Relaxed structures from a DFT study of MeCHO adsorbed on bare Cu(111)

They can include metastable forms and reference structures, such as a clean host or a free molecule. Learned potentials proposed many of the starting structures, and made any amorphous part.

A slab (C2Cu64H4O), relaxed in r2SCAN+rVV10 with the first 32 atoms held:
71
Lattice="10.07 0 0 -5.035 8.7209 0 0 0 27" pbc="T T F"
Cu 0 1.454 5
Cu 2.518 1.454 5
Cu 5.035 1.454 5
Cu 7.553 1.454 5
Cu -1.259 3.634 5
Cu 1.259 3.634 5
Cu 3.776 3.634 5
Cu 6.294 3.634 5
Cu -2.518 5.814 5
Cu 0 5.814 5
Cu 2.518 5.814 5
Cu 5.035 5.814 5
Cu -3.776 7.994 5
Cu -1.259 7.994 5
Cu 1.259 7.994 5
Cu 3.776 7.994 5
Cu 1.259 0.727 7.056
Cu 3.776 0.727 7.056
Cu 6.294 0.727 7.056
Cu 8.811 0.727 7.056
Cu 0 2.907 7.056
Cu 2.518 2.907 7.056
Cu 5.035 2.907 7.056
Cu 7.553 2.907 7.056
Cu -1.259 5.087 7.056
Cu 1.259 5.087 7.056
Cu 3.776 5.087 7.056
Cu 6.294 5.087 7.056
Cu -2.518 7.267 7.056
Cu 0 7.267 7.056
Cu 2.518 7.267 7.056
Cu 5.035 7.267 7.056
Cu 2.481 0.022 9.093
Cu 4.996 0.021 9.088
Cu 7.516 0.023 9.093
Cu 10.035 0.021 9.093
Cu 1.223 2.198 9.091
Cu 3.738 2.199 9.091
Cu 6.256 2.2 9.097
Cu 8.774 2.2 9.097
Cu -0.038 4.381 9.091
Cu 2.48 4.399 9.125
Cu 4.998 4.381 9.094
Cu 7.515 4.383 9.095
Cu -1.297 6.565 9.088
Cu 1.238 6.554 9.123
Cu 3.727 6.555 9.125
Cu 6.257 6.564 9.09
Cu -0.046 1.481 11.133
Cu 2.471 1.477 11.128
Cu 4.987 1.479 11.131
Cu 7.504 1.485 11.133
Cu 1.199 3.642 11.107
Cu 3.741 3.641 11.112
Cu -1.31 3.658 11.126
Cu 6.252 3.657 11.129
Cu -2.563 5.841 11.127
Cu -0.068 5.839 11.104
Cu 5.015 5.837 11.11
Cu -3.82 8.022 11.125
Cu -1.307 8.023 11.123
Cu 1.204 8.043 11.11
Cu 3.736 8.043 11.111
Cu 2.46 5.838 11.254
O 2.761 5.873 13.321
H 0.31 4.783 13.702
H 0.149 6.525 13.689
C 0.571 5.689 14.267
C 2.043 5.832 14.31
H 0.122 5.66 15.258
H 2.532 5.912 15.296

A slab (C2Cu64H4O), relaxed in r2SCAN+rVV10 with the first 32 atoms held:
71
Lattice="10.07 0 0 -5.035 8.7209 0 0 0 27" pbc="T T F"
Cu 0 1.454 5
Cu 2.518 1.454 5
Cu 5.035 1.454 5
Cu 7.553 1.454 5
Cu -1.259 3.634 5
Cu 1.259 3.634 5
Cu 3.776 3.634 5
Cu 6.294 3.634 5
Cu -2.518 5.814 5
Cu 0 5.814 5
Cu 2.518 5.814 5
Cu 5.035 5.814 5
Cu -3.776 7.994 5
Cu -1.259 7.994 5
Cu 1.259 7.994 5
Cu 3.776 7.994 5
Cu 1.259 0.727 7.056
Cu 3.776 0.727 7.056
Cu 6.294 0.727 7.056
Cu 8.811 0.727 7.056
Cu 0 2.907 7.056
Cu 2.518 2.907 7.056
Cu 5.035 2.907 7.056
Cu 7.553 2.907 7.056
Cu -1.259 5.087 7.056
Cu 1.259 5.087 7.056
Cu 3.776 5.087 7.056
Cu 6.294 5.087 7.056
Cu -2.518 7.267 7.056
Cu 0 7.267 7.056
Cu 2.518 7.267 7.056
Cu 5.035 7.267 7.056
Cu 2.493 0.013 9.124
Cu 4.985 0.014 9.118
Cu 7.52 0.024 9.086
Cu 10.034 0.023 9.091
Cu 1.221 2.201 9.092
Cu 3.739 2.202 9.093
Cu 6.261 2.202 9.09
Cu 8.775 2.201 9.095
Cu -0.037 4.379 9.091
Cu 2.481 4.381 9.097
Cu 4.999 4.381 9.099
Cu 7.517 4.379 9.093
Cu -1.297 6.576 9.122
Cu 1.224 6.559 9.089
Cu 3.74 6.562 9.097
Cu 6.257 6.561 9.096
Cu -0.048 1.481 11.125
Cu 2.465 1.5 11.115
Cu 4.998 1.499 11.103
Cu 7.508 1.479 11.128
Cu -1.303 3.657 11.127
Cu 1.212 3.66 11.131
Cu 3.729 3.663 11.132
Cu 6.248 3.658 11.133
Cu -2.575 5.822 11.113
Cu -0.031 5.824 11.111
Cu 2.475 5.838 11.131
Cu 4.984 5.838 11.131
Cu -3.845 8.018 11.114
Cu 1.24 8.017 11.098
Cu 3.73 8.022 11.131
Cu -1.304 8.02 11.238
O -1.329 8.007 13.361
H 0.566 8.629 13.638
C -0.395 8.304 14.086
C -0.472 8.255 15.564
H 0.306 7.582 15.936
H -1.453 7.929 15.901
H 4.801 0.524 15.965

A slab (C2Cu64H4O), relaxed in r2SCAN+rVV10 with the first 32 atoms held:
71
Lattice="10.07 0 0 -5.035 8.7209 0 0 0 27" pbc="T T F"
Cu 0 1.454 5
Cu 2.518 1.454 5
Cu 5.035 1.454 5
Cu 7.553 1.454 5
Cu -1.259 3.634 5
Cu 1.259 3.634 5
Cu 3.776 3.634 5
Cu 6.294 3.634 5
Cu -2.518 5.814 5
Cu 0 5.814 5
Cu 2.518 5.814 5
Cu 5.035 5.814 5
Cu -3.776 7.994 5
Cu -1.259 7.994 5
Cu 1.259 7.994 5
Cu 3.776 7.994 5
Cu 1.259 0.727 7.056
Cu 3.776 0.727 7.056
Cu 6.294 0.727 7.056
Cu 8.811 0.727 7.056
Cu 0 2.907 7.056
Cu 2.518 2.907 7.056
Cu 5.035 2.907 7.056
Cu 7.553 2.907 7.056
Cu -1.259 5.087 7.056
Cu 1.259 5.087 7.056
Cu 3.776 5.087 7.056
Cu 6.294 5.087 7.056
Cu -2.518 7.267 7.056
Cu 0 7.267 7.056
Cu 2.518 7.267 7.056
Cu 5.035 7.267 7.056
Cu 2.5 0.011 9.119
Cu 5.002 0.013 9.124
Cu 7.5 0.013 9.118
Cu 10.035 0.024 9.087
Cu 1.22 2.198 9.089
Cu 3.74 2.2 9.089
Cu 6.265 2.202 9.092
Cu 8.781 2.201 9.091
Cu -0.035 4.39 9.097
Cu 2.481 4.38 9.09
Cu 5.001 4.384 9.098
Cu 7.522 4.377 9.091
Cu -1.281 6.561 9.117
Cu 1.212 6.565 9.118
Cu 3.743 6.566 9.089
Cu 6.261 6.566 9.088
Cu -0.045 1.478 11.127
Cu 2.463 1.501 11.122
Cu 4.992 1.532 11.098
Cu 7.52 1.5 11.122
Cu 1.218 3.649 11.124
Cu -1.307 3.652 11.13
Cu 3.733 3.666 11.129
Cu 6.249 3.666 11.129
Cu -2.593 5.825 11.095
Cu 2.509 5.828 11.096
Cu 4.993 5.844 11.13
Cu -3.834 8.024 11.126
Cu 3.743 8.024 11.125
Cu -0.043 5.761 11.186
Cu -1.343 8.053 11.181
Cu 1.251 8.057 11.189
O -0.064 7.546 12.754
C -0.091 6.32 13.226
H -1.078 5.947 13.519
H 2.023 6.129 13.579
C 1.071 5.84 14.033
H 1.046 4.758 14.16
H 1.017 6.312 15.024

A slab (C2Cu64H4O), relaxed in r2SCAN+rVV10 with the first 32 atoms held:
71
Lattice="10.07 0 0 -5.035 8.7209 0 0 0 27" pbc="T T F"
Cu 0 1.454 5
Cu 2.518 1.454 5
Cu 5.035 1.454 5
Cu 7.553 1.454 5
Cu -1.259 3.634 5
Cu 1.259 3.634 5
Cu 3.776 3.634 5
Cu 6.294 3.634 5
Cu -2.518 5.814 5
Cu 0 5.814 5
Cu 2.518 5.814 5
Cu 5.035 5.814 5
Cu -3.776 7.994 5
Cu -1.259 7.994 5
Cu 1.259 7.994 5
Cu 3.776 7.994 5
Cu 1.259 0.727 7.056
Cu 3.776 0.727 7.056
Cu 6.294 0.727 7.056
Cu 8.811 0.727 7.056
Cu 0 2.907 7.056
Cu 2.518 2.907 7.056
Cu 5.035 2.907 7.056
Cu 7.553 2.907 7.056
Cu -1.259 5.087 7.056
Cu 1.259 5.087 7.056
Cu 3.776 5.087 7.056
Cu 6.294 5.087 7.056
Cu -2.518 7.267 7.056
Cu 0 7.267 7.056
Cu 2.518 7.267 7.056
Cu 5.035 7.267 7.056
Cu 2.481 0.021 9.096
Cu 5.001 0.021 9.093
Cu 7.516 0.02 9.095
Cu 10.032 0.019 9.091
Cu 1.222 2.201 9.097
Cu 3.74 2.201 9.099
Cu 6.258 2.197 9.09
Cu 8.774 2.196 9.086
Cu -0.033 4.381 9.088
Cu 2.481 4.382 9.097
Cu 4.997 4.382 9.093
Cu 7.515 4.396 9.119
Cu -1.308 6.556 9.122
Cu 1.224 6.563 9.091
Cu 3.739 6.563 9.092
Cu 6.27 6.554 9.125
Cu -0.047 1.478 11.131
Cu 2.471 1.485 11.131
Cu 4.991 1.48 11.133
Cu 7.508 1.478 11.128
Cu -1.287 3.637 11.096
Cu 6.236 3.643 11.104
Cu 1.216 3.658 11.13
Cu 3.727 3.659 11.132
Cu -0.025 5.836 11.11
Cu 2.471 5.841 11.131
Cu 4.968 5.836 11.115
Cu -3.831 8.041 11.114
Cu -1.296 8.039 11.113
Cu 1.215 8.02 11.127
Cu 3.728 8.021 11.125
Cu -2.564 5.84 11.239
O -2.548 5.846 13.366
H -1.958 3.935 13.602
C -2.239 4.9 14.071
C -2.214 4.964 15.55
H 7.201 4.184 15.949
H -1.206 4.72 15.897
H -2.517 5.943 15.912

A slab (C2Cu64H4O), relaxed in rev-vdW-DF2 with the first 32 atoms held:
71
Lattice="10.204 0 0 -5.102 8.8369 0 0 0 27.3591" pbc="T T F"
Cu 0 1.473 5.066
Cu 2.551 1.473 5.066
Cu 5.102 1.473 5.066
Cu 7.653 1.473 5.066
Cu -1.276 3.682 5.066
Cu 1.276 3.682 5.066
Cu 3.826 3.682 5.066
Cu 6.378 3.682 5.066
Cu -2.551 5.891 5.066
Cu 0 5.891 5.066
Cu 2.551 5.891 5.066
Cu 5.102 5.891 5.066
Cu -3.826 8.1 5.066
Cu -1.276 8.1 5.066
Cu 1.276 8.1 5.066
Cu 3.826 8.1 5.066
Cu 1.276 0.737 7.15
Cu 3.826 0.737 7.15
Cu 6.378 0.737 7.15
Cu 8.928 0.737 7.15
Cu 0 2.946 7.15
Cu 2.551 2.946 7.15
Cu 5.102 2.946 7.15
Cu 7.653 2.946 7.15
Cu -1.276 5.155 7.15
Cu 1.276 5.155 7.15
Cu 3.826 5.155 7.15
Cu 6.378 5.155 7.15
Cu -2.551 7.364 7.15
Cu 0 7.364 7.15
Cu 2.552 7.364 7.15
Cu 5.102 7.364 7.15
Cu 2.518 0.02 9.214
Cu 5.072 0.02 9.211
Cu 7.62 0.019 9.214
Cu 10.169 0.018 9.209
Cu 1.242 2.228 9.215
Cu 3.794 2.229 9.218
Cu 6.346 2.226 9.209
Cu 8.895 2.224 9.204
Cu -0.03 4.438 9.206
Cu 2.518 4.438 9.216
Cu 5.068 4.438 9.212
Cu 7.619 4.454 9.238
Cu -1.322 6.642 9.239
Cu 1.244 6.649 9.208
Cu 3.793 6.649 9.21
Cu 6.357 6.64 9.242
Cu -1.299 3.684 11.244
Cu -0.041 1.496 11.279
Cu 2.51 1.502 11.279
Cu 5.064 1.498 11.28
Cu 7.614 1.496 11.277
Cu 1.238 3.705 11.279
Cu 3.783 3.705 11.28
Cu 6.328 3.691 11.256
Cu -0.02 5.911 11.255
Cu 2.51 5.916 11.28
Cu 5.041 5.911 11.263
Cu -3.876 8.146 11.261
Cu -1.307 8.143 11.26
Cu 1.238 8.124 11.276
Cu 3.784 8.126 11.274
Cu -2.592 5.916 11.383
O -2.567 5.979 13.568
H -1.755 4.143 13.842
C -2.127 5.094 14.293
C -2.051 5.217 15.773
H -1 5.102 16.086
H -2.45 6.177 16.118
H 7.603 4.38 16.234

A slab (C2Cu64H4O), relaxed in vdW-DF2 with the first 32 atoms held:
71
Lattice="10.6168 0 0 -5.3084 9.1944 0 0 0 28.4661" pbc="T T F"
Cu 0 1.533 5.271
Cu 2.655 1.533 5.271
Cu 5.308 1.533 5.271
Cu 7.963 1.533 5.271
Cu -1.327 3.831 5.271
Cu 1.327 3.831 5.271
Cu 3.981 3.831 5.271
Cu 6.636 3.831 5.271
Cu -2.655 6.13 5.271
Cu 0 6.13 5.271
Cu 2.655 6.13 5.271
Cu 5.308 6.13 5.271
Cu -3.981 8.428 5.271
Cu -1.327 8.428 5.271
Cu 1.327 8.428 5.271
Cu 3.981 8.428 5.271
Cu 1.327 0.766 7.439
Cu 3.981 0.766 7.439
Cu 6.636 0.766 7.439
Cu 9.289 0.766 7.439
Cu 0 3.065 7.439
Cu 2.655 3.065 7.439
Cu 5.308 3.065 7.439
Cu 7.963 3.065 7.439
Cu -1.327 5.363 7.439
Cu 1.327 5.363 7.439
Cu 3.981 5.363 7.439
Cu 6.636 5.363 7.439
Cu -2.655 7.662 7.439
Cu 0 7.662 7.439
Cu 2.655 7.662 7.439
Cu 5.308 7.662 7.439
Cu 2.631 0.014 9.585
Cu 5.288 0.013 9.582
Cu 7.939 0.013 9.587
Cu 10.591 0.013 9.581
Cu 1.303 2.312 9.587
Cu 3.958 2.312 9.589
Cu 6.614 2.309 9.58
Cu 9.266 2.308 9.576
Cu -0.021 4.61 9.578
Cu 2.631 4.611 9.587
Cu 5.284 4.611 9.583
Cu 7.939 4.626 9.609
Cu -1.363 6.904 9.611
Cu 1.305 6.912 9.579
Cu 3.957 6.912 9.582
Cu 6.623 6.904 9.613
Cu -0.025 1.546 11.745
Cu 5.287 1.547 11.743
Cu 7.94 1.545 11.742
Cu 2.63 1.552 11.743
Cu -1.335 3.824 11.711
Cu 1.306 3.844 11.745
Cu 3.954 3.844 11.744
Cu 6.603 3.83 11.72
Cu -0.003 6.14 11.72
Cu 2.63 6.144 11.745
Cu 5.264 6.14 11.726
Cu 1.306 8.442 11.742
Cu 3.955 8.444 11.741
Cu -4.014 8.463 11.725
Cu -1.342 8.46 11.725
Cu -2.679 6.145 11.83
O -2.703 6.209 14.247
H -1.765 4.44 14.512
C -2.232 5.336 14.965
C -2.242 5.394 16.467
H -1.212 5.333 16.833
H -2.718 6.304 16.825
H 7.854 4.513 16.856
